Relaxed structures from a DFT study of S substituting for Si at the coincidence interface of tetragonal WSi2(110) with N-terminated TiN(111)

They can include metastable forms and reference structures, such as a clean host or a free molecule. Learned potentials proposed many of the starting structures, and made any amorphous part.

A periodic cell (N36SSi51Ti27W26), relaxed in r2SCAN with the first 30 atoms held:
141
Lattice="9.0291 0 0 4.4596 7.8509 0 0.211 0.8546 23.8092" pbc="T T T"
Ti 1.488 0.871 19.346
Ti 7.527 0.857 19.289
Ti 6.018 3.502 19.304
Ti 9.008 3.496 19.255
Ti 4.458 6.132 19.273
Ti 7.488 6.1 19.286
Ti 10.525 6.139 19.298
Ti 4.536 0.872 19.383
Ti 3.003 3.52 19.427
N 1.38 2.684 20.333
N 7.472 7.735 20.333
N 4.603 2.68 20.39
N 3.004 5.223 20.354
N 8.992 5.24 20.44
N 4.514 7.879 20.362
N 10.48 7.886 20.368
N 7.53 2.649 20.507
N 6.009 5.255 20.503
W 7.517 4.397 21.996
Si 5.136 3.008 22.128
Si 9.947 2.996 22.067
Si 9.708 5.662 22.109
Si 7.502 7.181 22.072
Si 7.518 1.8 22.158
Si 5.261 5.669 22.156
W 2.986 4.462 22.406
W 5.163 8.274 22.364
W 9.798 8.267 22.392
Si 12.005 7.001 22.517
Si 2.984 1.752 22.559
Si 8.386 4.183 0.61
Si 6.18 0.287 0.748
W 8.424 1.589 0.729
Si 6.19 2.906 0.669
Si 10.664 2.912 0.746
W 6.148 5.5 0.732
Si 8.408 6.792 0.743
Si 1.652 0.266 0.818
W 3.934 1.592 0.803
Si 3.909 4.19 0.753
W 10.649 5.502 0.814
Si 3.893 6.824 0.79
Si 2.816 0.956 3.027
Si 7.327 0.96 2.994
Si 5.05 2.257 3.029
Si 9.545 2.255 3.003
W 2.782 3.558 3.031
W 7.296 3.564 3.005
Si 5.045 4.876 2.994
Si 9.542 4.87 3.021
Si 7.269 6.166 3.001
Si 11.77 6.168 3.024
W 5.008 7.487 3.032
W 9.523 7.494 3.031
Si 1.675 0.309 5.279
Si 6.185 0.305 5.28
W 3.931 1.623 5.294
W 8.441 1.623 5.275
Si 1.668 2.932 5.289
Si 6.189 2.935 5.279
Si 3.895 4.228 5.286
Si 8.417 4.23 5.287
W 6.16 5.541 5.275
W 10.669 5.541 5.295
Si 3.89 6.852 5.295
Si 8.421 6.86 5.279
Si 7.335 0.987 7.539
Si 5.028 4.902 7.529
Si 7.301 6.232 7.5
W 5.006 7.538 7.516
Si 2.809 0.983 7.584
Si 5.051 2.288 7.576
Si 9.578 2.3 7.553
W 2.778 3.591 7.568
W 7.314 3.595 7.556
Si 9.562 4.912 7.635
Si 11.769 6.191 7.598
W 9.537 7.526 7.558
W 6.127 5.594 9.636
W 8.498 1.648 9.746
Si 6.191 0.468 9.801
W 3.934 1.62 9.826
Si 6.203 2.972 9.831
Si 3.914 4.26 9.846
Si 3.95 6.913 9.754
Si 8.36 6.886 9.814
Si 6.141 8.153 9.832
Si 1.71 2.9 9.917
Si 8.327 4.365 9.872
W 10.662 5.553 9.911
S 10.984 7.264 11.711
Si 5.317 4.993 11.778
W 9.342 3.573 12.019
Si 8.255 1.075 12.096
W 3.009 3.634 12.111
Si 4.15 0.971 12.256
N 10.039 7.912 12.98
N 7.65 2.439 13.157
N 9.012 5.14 13.205
N 4.418 2.483 13.289
N 1.526 2.573 13.309
N 3.01 5.221 13.318
N 5.961 5.179 13.334
N 4.423 7.915 13.308
N 7.475 7.923 13.291
Ti 6.015 7.042 14.233
Ti 7.486 4.236 14.262
Ti 8.925 6.746 14.314
Ti 6.004 1.767 14.432
Ti 10.531 4.349 14.435
Ti 12.08 6.793 14.414
Ti 9.095 1.742 14.546
Ti 2.911 1.77 14.504
Ti 4.476 4.267 14.464
N 7.499 0.842 15.611
N 4.517 0.851 15.643
N 6.018 3.453 15.618
N 4.476 6.094 15.614
N 7.463 6.074 15.566
N 10.486 6.114 15.615
N 1.519 0.808 15.663
N 2.992 3.479 15.699
N 8.994 3.489 15.653
Ti 6.003 5.209 16.767
Ti 8.986 5.213 16.802
Ti 10.498 7.848 16.849
Ti 1.517 2.59 16.895
Ti 4.526 2.602 16.896
Ti 7.481 2.605 16.852
Ti 2.939 5.212 16.87
Ti 4.459 7.861 16.865
Ti 7.482 7.858 16.85
N 5.987 6.954 18.035
N 8.988 6.964 18.044
N 3.015 1.736 18.105
N 6.018 1.74 18.077
N 9.018 1.743 18.065
N 4.499 4.362 18.067
N 7.485 4.368 18.053
N 10.507 4.366 18.072
N 11.991 6.969 18.087

A periodic cell (N36SSi51Ti27W26), relaxed in r2SCAN with the first 30 atoms held:
141
Lattice="9.0291 0 0 4.4596 7.8509 0 0.211 0.8546 23.8092" pbc="T T T"
Ti 1.488 0.871 19.346
Ti 7.527 0.857 19.289
Ti 6.018 3.502 19.304
Ti 9.008 3.496 19.255
Ti 4.458 6.132 19.273
Ti 7.488 6.1 19.286
Ti 10.525 6.139 19.298
Ti 4.536 0.872 19.383
Ti 3.003 3.52 19.427
N 1.38 2.684 20.333
N 7.472 7.735 20.333
N 4.603 2.68 20.39
N 3.004 5.223 20.354
N 8.992 5.24 20.44
N 4.514 7.879 20.362
N 10.48 7.886 20.368
N 7.53 2.649 20.507
N 6.009 5.255 20.503
W 7.517 4.397 21.996
Si 5.136 3.008 22.128
Si 9.947 2.996 22.067
Si 9.708 5.662 22.109
Si 7.502 7.181 22.072
Si 7.518 1.8 22.158
Si 5.261 5.669 22.156
W 2.986 4.462 22.406
W 5.163 8.274 22.364
W 9.798 8.267 22.392
Si 12.005 7.001 22.517
Si 2.984 1.752 22.559
Si 8.378 4.163 0.603
Si 6.173 0.267 0.748
W 8.416 1.569 0.731
Si 6.182 2.886 0.664
Si 10.658 2.893 0.743
W 6.14 5.478 0.73
Si 8.401 6.774 0.738
Si 1.646 0.245 0.814
W 3.928 1.572 0.803
Si 3.901 4.171 0.754
W 10.64 5.483 0.808
Si 3.888 6.806 0.787
Si 2.801 0.921 3.023
Si 7.314 0.926 2.988
Si 5.034 2.221 3.026
Si 9.531 2.219 3
W 2.767 3.522 3.028
W 7.28 3.529 3.003
Si 5.031 4.84 2.987
Si 9.528 4.835 3.013
Si 7.255 6.13 2.991
Si 11.757 6.132 3.014
W 4.995 7.451 3.032
W 9.508 7.458 3.027
Si 1.655 0.261 5.281
Si 6.168 0.254 5.273
W 3.908 1.576 5.292
W 8.418 1.575 5.28
Si 1.65 2.878 5.291
Si 6.166 2.88 5.261
Si 3.875 4.177 5.285
Si 8.394 4.174 5.267
W 6.14 5.486 5.275
W 10.653 5.484 5.284
Si 3.87 6.802 5.283
Si 8.397 6.81 5.267
Si 7.291 0.908 7.546
Si 5 4.843 7.517
Si 9.551 4.85 7.535
Si 7.256 6.177 7.492
W 9.51 7.45 7.528
W 4.975 7.486 7.507
Si 2.785 0.916 7.595
Si 5.013 2.216 7.561
Si 9.549 2.221 7.559
W 2.763 3.533 7.605
W 7.282 3.517 7.553
Si 11.767 6.14 7.591
W 6.132 5.54 9.601
Si 8.401 4.253 9.681
W 3.941 1.524 9.839
W 8.432 1.495 9.776
Si 6.156 2.776 9.822
Si 3.923 6.796 9.809
Si 8.366 6.825 9.785
Si 10.641 8.05 9.81
Si 1.676 2.747 9.937
Si 3.943 4.218 9.884
W 10.596 5.496 9.88
Si 6.097 8.037 9.853
S 6.818 4.233 11.405
W 9.197 3.526 11.999
W 2.856 3.551 12.087
Si 8.196 1.125 12.168
Si 4.344 0.91 12.261
Si 10.453 6.099 12.262
N 10.285 7.788 12.979
N 4.461 2.498 13.216
N 9.14 5.279 13.228
N 11.888 5.325 13.18
N 7.674 2.454 13.268
N 1.515 2.577 13.291
N 4.394 7.929 13.311
N 7.593 7.944 13.296
N 5.999 5.266 13.461
Ti 6.021 7 14.175
Ti 7.516 4.345 14.291
Ti 4.513 4.377 14.267
Ti 6.013 1.802 14.436
Ti 2.938 1.786 14.474
Ti 10.526 4.33 14.526
Ti 12.063 6.938 14.45
Ti 8.947 6.953 14.485
Ti 9.118 1.764 14.58
N 4.541 0.878 15.646
N 7.517 0.866 15.627
N 6.016 3.491 15.585
N 4.478 6.128 15.589
N 7.487 6.114 15.602
N 1.545 0.837 15.669
N 3.041 3.513 15.663
N 8.99 3.525 15.662
N 10.518 6.13 15.665
Ti 7.528 2.619 16.844
Ti 6.007 5.242 16.769
Ti 9.01 5.233 16.826
Ti 1.518 2.629 16.907
Ti 4.511 2.616 16.863
Ti 2.973 5.238 16.867
Ti 4.472 7.869 16.869
Ti 7.484 7.885 16.855
Ti 10.52 7.86 16.878
N 5.992 6.966 18.04
N 3.026 1.759 18.108
N 6.023 1.766 18.068
N 9.031 1.755 18.073
N 4.511 4.372 18.059
N 7.485 4.376 18.052
N 10.523 4.376 18.079
N 8.989 6.981 18.058
N 12.008 6.981 18.095

A slab (N36SSi51Ti27W26), relaxed in r2SCAN with the first 30 atoms held:
141
Lattice="9.0291 0 0 4.4596 7.8509 0 0 0 35.81" pbc="T T F"
Ti 9.008 3.496 12.332
Ti 1.488 0.871 12.423
Ti 7.527 0.857 12.367
Ti 6.018 3.502 12.382
Ti 4.458 6.132 12.35
Ti 7.488 6.1 12.364
Ti 10.525 6.139 12.375
Ti 4.536 0.872 12.461
Ti 3.003 3.52 12.505
N 0.054 0.028 13.44
N 6.02 0.035 13.446
N 10.409 2.684 13.41
N 3.004 5.223 13.431
N 7.472 7.735 13.411
N 4.603 2.68 13.467
N 8.992 5.24 13.517
N 7.53 2.649 13.585
N 6.009 5.255 13.58
Si 9.947 2.996 15.145
W 7.517 4.397 15.073
Si 7.518 1.8 15.235
Si 5.136 3.008 15.206
Si 5.261 5.669 15.233
Si 9.708 5.662 15.187
Si 7.502 7.181 15.15
W 0.703 0.423 15.442
W 5.338 0.416 15.47
W 2.986 4.462 15.484
Si 2.984 1.752 15.637
Si 12.005 7.001 15.594
N 0.003 0.006 6.505
N 3.014 0.006 6.503
N 6.023 0.007 6.507
N 1.492 2.623 6.504
N 4.501 2.623 6.509
N 7.508 2.622 6.502
N 2.977 5.239 6.507
N 5.985 5.239 6.502
N 8.997 5.24 6.5
Ti 6.003 1.746 7.249
Ti 9.016 1.747 7.241
Ti 7.491 4.364 7.228
Ti 10.502 4.363 7.243
Ti 5.968 6.982 7.241
Ti 8.978 6.982 7.242
Ti 11.988 6.98 7.25
Ti 2.996 1.746 7.251
Ti 4.48 4.363 7.25
N 1.523 0.889 8.785
N 4.513 0.888 8.792
N 7.528 0.887 8.779
N 2.999 3.492 8.793
N 6.003 3.499 8.792
N 9.021 3.5 8.787
N 4.487 6.113 8.779
N 7.495 6.12 8.787
N 10.5 6.114 8.782
Ti 0.012 0.014 9.908
Ti 3.028 0.015 9.899
Ti 6.038 0.016 9.918
Ti 1.509 2.629 9.9
Ti 4.508 2.627 9.926
Ti 7.519 2.621 9.881
Ti 2.988 5.245 9.92
Ti 5.99 5.25 9.88
Ti 9.017 5.254 9.875
N 6.024 1.76 11.137
N 9.026 1.758 11.118
N 4.502 4.373 11.138
N 7.501 4.371 11.124
N 10.514 4.375 11.126
N 5.984 6.985 11.118
N 8.995 6.986 11.127
N 3.016 1.758 11.155
N 12.002 6.991 11.155
Si 8.593 5.017 17.495
Si 6.386 1.119 17.64
W 8.63 2.421 17.618
Si 6.396 3.738 17.561
Si 10.87 3.747 17.635
Si 4.114 5.024 17.646
W 6.354 6.331 17.619
Si 8.614 7.625 17.631
Si 1.859 1.098 17.708
W 4.14 2.424 17.69
W 10.855 6.336 17.7
Si 13.128 7.657 17.68
W 0.748 0.451 19.923
W 5.263 0.458 19.924
Si 3.014 1.77 19.915
Si 7.528 1.775 19.886
Si 5.252 3.072 19.918
Si 9.745 3.069 19.898
W 2.982 4.371 19.92
W 7.498 4.379 19.896
Si 5.246 5.692 19.886
Si 9.742 5.685 19.908
Si 7.47 6.981 19.891
Si 11.971 6.982 19.915
Si 1.867 1.104 22.175
Si 6.387 1.103 22.173
W 4.126 2.424 22.183
W 8.636 2.418 22.179
Si 6.389 3.733 22.167
Si 10.89 3.727 22.18
Si 4.094 5.027 22.172
Si 8.612 5.028 22.182
W 6.355 6.339 22.169
W 10.869 6.332 22.187
Si 13.116 7.65 22.186
Si 8.612 7.653 22.17
W 5.274 0.439 24.423
W 0.742 0.451 24.423
Si 2.995 1.746 24.442
Si 5.24 3.056 24.434
Si 5.237 5.691 24.431
Si 7.484 7.005 24.425
Si 7.514 1.76 24.478
Si 9.742 3.064 24.462
W 2.963 4.379 24.47
W 7.504 4.383 24.455
Si 9.76 5.69 24.502
Si 11.981 6.996 24.48
W 4.153 2.406 26.628
W 6.312 6.381 26.597
W 8.623 2.442 26.69
Si 10.948 3.508 26.734
Si 6.362 3.679 26.688
Si 4.12 5.09 26.668
Si 8.523 5.224 26.711
Si 8.61 7.724 26.721
Si 1.845 1.048 26.753
Si 6.376 1.05 26.764
W 10.851 6.338 26.779
Si 13.131 7.73 26.752
W 9.662 4.355 28.632
W 3.231 4.199 28.746
Si 5.669 5.167 28.675
Si 7.467 3.174 28.884
Si 5.187 2.707 29.038
S 11.024 6.21 29.301

A slab (N36SSi51Ti27W26), relaxed in r2SCAN with the first 30 atoms held:
141
Lattice="9.0291 0 0 4.4596 7.8509 0 0 0 35.81" pbc="T T F"
Ti 9.008 3.496 12.332
Ti 1.488 0.871 12.423
Ti 7.527 0.857 12.367
Ti 6.018 3.502 12.382
Ti 4.458 6.132 12.35
Ti 7.488 6.1 12.364
Ti 10.525 6.139 12.375
Ti 4.536 0.872 12.461
Ti 3.003 3.52 12.505
N 0.054 0.028 13.44
N 6.02 0.035 13.446
N 10.409 2.684 13.41
N 3.004 5.223 13.431
N 7.472 7.735 13.411
N 4.603 2.68 13.467
N 8.992 5.24 13.517
N 7.53 2.649 13.585
N 6.009 5.255 13.58
Si 9.947 2.996 15.145
W 7.517 4.397 15.073
Si 7.518 1.8 15.235
Si 5.136 3.008 15.206
Si 5.261 5.669 15.233
Si 9.708 5.662 15.187
Si 7.502 7.181 15.15
W 0.703 0.423 15.442
W 5.338 0.416 15.47
W 2.986 4.462 15.484
Si 2.984 1.752 15.637
Si 12.005 7.001 15.594
N 0.004 0.006 6.504
N 3.014 0.007 6.503
N 6.024 0.007 6.506
N 1.492 2.623 6.503
N 4.501 2.624 6.509
N 7.509 2.622 6.502
N 2.978 5.239 6.507
N 5.985 5.24 6.502
N 8.997 5.24 6.499
Ti 6.004 1.746 7.249
Ti 9.016 1.747 7.241
Ti 4.481 4.364 7.25
Ti 7.492 4.364 7.228
Ti 10.502 4.364 7.242
Ti 5.968 6.983 7.241
Ti 8.979 6.983 7.241
Ti 11.988 6.981 7.25
Ti 2.996 1.747 7.25
N 1.523 0.889 8.785
N 4.514 0.888 8.792
N 7.529 0.887 8.778
N 2.999 3.492 8.793
N 6.004 3.5 8.792
N 9.022 3.5 8.786
N 4.487 6.113 8.779
N 7.495 6.121 8.787
N 10.5 6.115 8.782
Ti 0.012 0.014 9.908
Ti 3.028 0.015 9.899
Ti 6.038 0.016 9.918
Ti 1.509 2.629 9.9
Ti 4.508 2.627 9.926
Ti 7.519 2.621 9.881
Ti 2.988 5.245 9.92
Ti 5.99 5.25 9.879
Ti 9.018 5.254 9.875
N 6.025 1.76 11.137
N 9.027 1.759 11.118
N 4.503 4.373 11.137
N 7.501 4.371 11.124
N 10.514 4.375 11.126
N 5.984 6.986 11.118
N 8.995 6.986 11.127
N 3.016 1.759 11.155
N 12.002 6.991 11.154
Si 8.593 5.017 17.493
Si 6.386 1.12 17.64
W 8.63 2.421 17.62
Si 6.396 3.738 17.561
Si 10.871 3.747 17.637
Si 4.115 5.024 17.646
W 6.354 6.332 17.622
Si 8.615 7.626 17.632
Si 1.86 1.098 17.708
W 4.14 2.424 17.692
W 10.856 6.336 17.7
Si 13.129 7.658 17.679
W 0.75 0.452 19.926
W 5.263 0.458 19.925
Si 3.016 1.771 19.918
Si 7.529 1.775 19.885
Si 5.251 3.072 19.92
Si 9.746 3.069 19.897
W 2.983 4.372 19.922
W 7.497 4.378 19.899
Si 5.247 5.692 19.886
Si 9.743 5.685 19.907
Si 7.47 6.981 19.892
Si 11.973 6.983 19.911
Si 1.867 1.104 22.189
Si 6.391 1.105 22.172
W 4.127 2.424 22.191
W 8.638 2.421 22.183
Si 6.388 3.73 22.165
Si 10.891 3.725 22.176
Si 4.099 5.027 22.175
Si 8.609 5.024 22.182
W 6.357 6.337 22.175
W 10.872 6.333 22.183
Si 8.61 7.654 22.164
Si 13.121 7.654 22.184
W 5.281 0.448 24.416
W 0.754 0.451 24.431
Si 5.24 5.7 24.449
Si 9.762 5.696 24.449
Si 7.476 7.009 24.425
Si 2.997 1.755 24.456
Si 7.53 1.758 24.482
Si 5.251 3.061 24.451
Si 9.741 3.06 24.477
W 2.97 4.375 24.469
W 7.49 4.392 24.465
Si 11.997 7 24.462
Si 4.186 4.986 26.633
Si 8.521 5.168 26.64
Si 6.39 1.039 26.724
W 4.148 2.341 26.667
W 8.653 2.429 26.661
Si 10.934 3.537 26.721
W 10.861 6.314 26.742
W 6.311 6.354 26.652
Si 8.629 7.677 26.681
Si 1.818 1.039 26.764
Si 6.382 3.615 26.806
Si 13.103 7.726 26.885
W 9.917 4.736 28.612
W 3.371 4.043 28.752
Si 7.277 4.765 28.759
Si 5.023 5.936 28.814
S 3.992 1.94 29.216
Si 11.616 6.504 29.251

A slab (N36SSi51Ti27W26), relaxed in r2SCAN with the first 30 atoms held:
141
Lattice="9.0291 0 0 4.4596 7.8509 0 0 0 35.81" pbc="T T F"
Ti 9.008 3.496 12.332
Ti 1.488 0.871 12.423
Ti 7.527 0.857 12.367
Ti 6.018 3.502 12.382
Ti 4.458 6.132 12.35
Ti 7.488 6.1 12.364
Ti 10.525 6.139 12.375
Ti 4.536 0.872 12.461
Ti 3.003 3.52 12.505
N 0.054 0.028 13.44
N 6.02 0.035 13.446
N 10.409 2.684 13.41
N 3.004 5.223 13.431
N 7.472 7.735 13.411
N 4.603 2.68 13.467
N 8.992 5.24 13.517
N 7.53 2.649 13.585
N 6.009 5.255 13.58
Si 9.947 2.996 15.145
W 7.517 4.397 15.073
Si 7.518 1.8 15.235
Si 5.136 3.008 15.206
Si 5.261 5.669 15.233
Si 9.708 5.662 15.187
Si 7.502 7.181 15.15
W 0.703 0.423 15.442
W 5.338 0.416 15.47
W 2.986 4.462 15.484
Si 2.984 1.752 15.637
Si 12.005 7.001 15.594
N 0.004 0.006 6.505
N 3.014 0.007 6.503
N 6.023 0.007 6.507
N 1.492 2.623 6.504
N 4.501 2.624 6.509
N 7.509 2.622 6.502
N 2.978 5.239 6.508
N 5.985 5.24 6.502
N 8.997 5.24 6.5
Ti 6.003 1.746 7.249
Ti 9.016 1.747 7.242
Ti 4.48 4.364 7.25
Ti 7.492 4.364 7.228
Ti 10.502 4.364 7.243
Ti 5.968 6.983 7.241
Ti 8.979 6.983 7.242
Ti 2.996 1.747 7.251
Ti 11.988 6.981 7.25
N 1.522 0.889 8.785
N 4.513 0.888 8.792
N 7.529 0.887 8.778
N 2.999 3.493 8.794
N 6.004 3.499 8.793
N 9.021 3.5 8.787
N 4.487 6.113 8.779
N 7.495 6.121 8.787
N 10.5 6.115 8.782
Ti 0.012 0.014 9.907
Ti 3.028 0.015 9.899
Ti 6.038 0.016 9.918
Ti 1.509 2.629 9.901
Ti 4.508 2.628 9.926
Ti 7.519 2.622 9.881
Ti 2.988 5.245 9.92
Ti 5.99 5.25 9.88
Ti 9.017 5.255 9.875
N 6.025 1.76 11.137
N 9.027 1.759 11.118
N 4.503 4.373 11.138
N 7.501 4.371 11.124
N 10.514 4.376 11.126
N 5.984 6.986 11.118
N 8.995 6.986 11.127
N 3.016 1.759 11.155
N 12.002 6.991 11.154
Si 8.593 5.016 17.495
Si 6.388 1.119 17.641
W 8.631 2.419 17.616
Si 6.396 3.737 17.565
Si 10.87 3.745 17.637
Si 4.116 5.023 17.646
W 6.355 6.331 17.616
Si 8.614 7.623 17.632
Si 1.861 1.097 17.707
W 4.141 2.424 17.69
W 10.855 6.334 17.698
Si 13.13 7.656 17.679
W 0.752 0.448 19.918
W 5.264 0.456 19.918
Si 3.014 1.768 19.917
Si 7.531 1.774 19.893
Si 5.253 3.07 19.92
Si 9.748 3.068 19.899
W 2.984 4.37 19.921
W 7.497 4.378 19.891
Si 5.248 5.688 19.889
Si 9.742 5.681 19.911
Si 7.471 6.978 19.893
Si 11.975 6.981 19.909
Si 1.87 1.106 22.183
Si 6.39 1.101 22.175
W 4.131 2.412 22.178
W 8.641 2.42 22.177
Si 6.387 3.728 22.165
Si 10.892 3.724 22.187
Si 4.098 5.024 22.193
Si 8.612 5.019 22.188
W 6.355 6.333 22.171
W 10.867 6.339 22.169
Si 8.607 7.65 22.169
Si 13.12 7.649 22.17
W 5.277 0.442 24.424
W 0.746 0.455 24.41
Si 2.989 1.766 24.442
Si 7.516 1.758 24.445
W 2.988 4.376 24.426
Si 9.774 5.676 24.45
Si 7.479 6.988 24.441
Si 12.004 6.992 24.45
Si 5.246 3.064 24.456
W 7.498 4.363 24.458
Si 5.242 5.689 24.459
Si 9.788 3.081 24.556
W 4.106 2.362 26.622
Si 8.664 5.088 26.649
Si 1.862 1.088 26.665
Si 6.347 1.077 26.745
W 8.64 2.41 26.696
Si 4.084 4.991 26.686
W 6.32 6.335 26.66
W 10.887 6.356 26.675
Si 8.62 7.673 26.721
Si 13.156 7.679 26.739
Si 6.356 3.674 26.807
W 10.815 3.699 27.612
Si 4.074 3.454 28.826
W 7.781 4.384 28.791
Si 5.491 5.428 28.919
Si 9.673 5.904 28.928
Si 12.004 5.703 28.999
S 9.218 2.572 29.127

A slab (N36Si52Ti27W26), relaxed in r2SCAN with the first 30 atoms held:
141
Lattice="9.0291 0 0 4.4596 7.8509 0 0 0 35.81" pbc="T T F"
Ti 9.008 3.496 12.332
Ti 1.488 0.871 12.423
Ti 7.527 0.857 12.367
Ti 6.018 3.502 12.382
Ti 4.458 6.132 12.35
Ti 7.488 6.1 12.364
Ti 10.525 6.139 12.375
Ti 4.536 0.872 12.461
Ti 3.003 3.52 12.505
N 0.054 0.028 13.44
N 6.02 0.035 13.446
N 10.409 2.684 13.41
N 3.004 5.223 13.431
N 7.472 7.735 13.411
N 4.603 2.68 13.467
N 8.992 5.24 13.517
N 7.53 2.649 13.585
N 6.009 5.255 13.58
Si 9.947 2.996 15.145
W 7.517 4.397 15.073
Si 7.518 1.8 15.235
Si 5.136 3.008 15.206
Si 5.261 5.669 15.233
Si 9.708 5.662 15.187
Si 7.502 7.181 15.15
W 0.703 0.423 15.442
W 5.338 0.416 15.47
W 2.986 4.462 15.484
Si 2.984 1.752 15.637
Si 12.005 7.001 15.594
N 0.003 0.006 6.504
N 3.014 0.007 6.503
N 6.023 0.007 6.506
N 1.492 2.623 6.503
N 4.501 2.623 6.509
N 7.509 2.622 6.502
N 2.977 5.239 6.507
N 5.985 5.239 6.502
N 8.997 5.24 6.5
Ti 6.003 1.746 7.249
Ti 9.016 1.747 7.241
Ti 4.48 4.364 7.25
Ti 7.491 4.364 7.228
Ti 10.502 4.363 7.243
Ti 5.968 6.982 7.241
Ti 8.979 6.982 7.241
Ti 11.988 6.98 7.25
Ti 2.996 1.747 7.251
N 1.523 0.889 8.785
N 4.514 0.888 8.792
N 7.529 0.887 8.778
N 2.999 3.492 8.793
N 6.003 3.499 8.792
N 9.021 3.5 8.787
N 4.487 6.113 8.779
N 7.495 6.121 8.787
N 10.5 6.115 8.782
Ti 0.012 0.014 9.908
Ti 3.028 0.014 9.899
Ti 6.038 0.015 9.918
Ti 1.509 2.628 9.9
Ti 4.508 2.627 9.926
Ti 7.519 2.621 9.881
Ti 2.988 5.245 9.92
Ti 5.99 5.249 9.879
Ti 9.018 5.253 9.875
N 6.025 1.76 11.137
N 9.026 1.758 11.118
N 4.503 4.373 11.138
N 7.501 4.371 11.124
N 10.514 4.375 11.126
N 5.984 6.985 11.118
N 8.995 6.986 11.127
N 3.016 1.758 11.155
N 12.002 6.991 11.154
Si 8.593 5.018 17.496
Si 6.387 1.121 17.64
W 8.63 2.421 17.615
Si 6.396 3.739 17.564
Si 10.87 3.747 17.636
Si 4.116 5.025 17.646
W 6.354 6.333 17.616
Si 8.614 7.626 17.632
Si 1.86 1.099 17.707
W 4.14 2.426 17.69
W 10.855 6.335 17.698
Si 13.129 7.658 17.68
W 0.75 0.453 19.92
W 5.264 0.458 19.918
Si 3.013 1.771 19.917
Si 7.53 1.778 19.891
Si 5.252 3.074 19.919
Si 9.746 3.071 19.897
W 2.982 4.374 19.92
W 7.497 4.38 19.89
Si 5.248 5.693 19.889
Si 9.741 5.685 19.911
Si 7.47 6.982 19.892
Si 11.973 6.986 19.91
Si 1.867 1.109 22.186
Si 6.388 1.106 22.174
W 4.127 2.42 22.173
W 8.638 2.424 22.178
Si 6.389 3.734 22.165
Si 10.889 3.727 22.182
Si 4.094 5.032 22.184
Si 8.612 5.025 22.185
W 6.357 6.339 22.17
W 10.864 6.342 22.175
Si 8.607 7.654 22.172
Si 13.118 7.657 22.175
W 0.75 0.454 24.415
W 5.273 0.461 24.423
Si 2.984 1.773 24.44
Si 7.526 1.761 24.446
Si 5.245 3.07 24.439
W 2.981 4.375 24.427
Si 5.24 5.702 24.435
W 7.493 4.38 24.459
Si 9.758 5.68 24.465
Si 7.48 7.001 24.458
Si 11.992 7.003 24.465
Si 9.791 3.086 24.552
W 4.123 2.387 26.623
Si 4.071 5.076 26.62
Si 1.886 1.078 26.713
W 8.695 2.436 26.701
Si 6.415 3.619 26.705
Si 8.624 5.103 26.727
W 6.316 6.358 26.666
W 10.871 6.35 26.674
Si 8.629 7.674 26.723
Si 6.346 1.047 26.771
Si 13.138 7.722 26.781
W 10.92 3.65 27.466
Si 4.827 3.653 28.636
W 7.353 4.519 28.789
Si 12.028 5.72 28.915
Si 9.749 5.48 29.03
Si 5.404 6.046 29.074
Si 9.227 2.99 29.252
